Relaxed surfaces of YInN2 (R-3m)

Miller indices refer to the conventional cell with roughly a = 3.4 Å, c = 16.4 Å. A slab's termination, or an adsorbate's site, needn't be the most stable one. Unless it was free, the lattice is the bulk crystal's, which may come from another functional.

A (10-14) slab (7 In, 14 N and 7 Y atoms), relaxed in r2SCAN:
28
Lattice="3.4175 0 0 0 6.6643 0 0 0 29.628" pbc="T T F"
Y 1.709 1.419 7.63
N 0 3.088 7.669
In 1.709 4.772 7.744
N 0 6.374 7.679
N 1.709 1.483 9.981
Y 0 3.158 10.03
In 0 6.507 10.025
N 1.709 4.837 10.065
In 1.709 1.583 12.437
N 0 3.224 12.443
Y 1.709 4.915 12.418
N 0 6.608 12.409
Y 0 0 14.814
N 1.709 1.675 14.81
In 0 3.332 14.814
N 1.709 4.99 14.818
N 0 0.057 17.219
Y 1.709 1.75 17.21
N 0 3.441 17.185
In 1.709 5.081 17.191
In 0 0.158 19.603
N 1.709 1.827 19.563
Y 0 3.506 19.598
N 1.709 5.181 19.647
N 0 0.291 21.949
In 1.709 1.893 21.884
N 0 3.576 21.959
Y 1.709 5.246 21.998
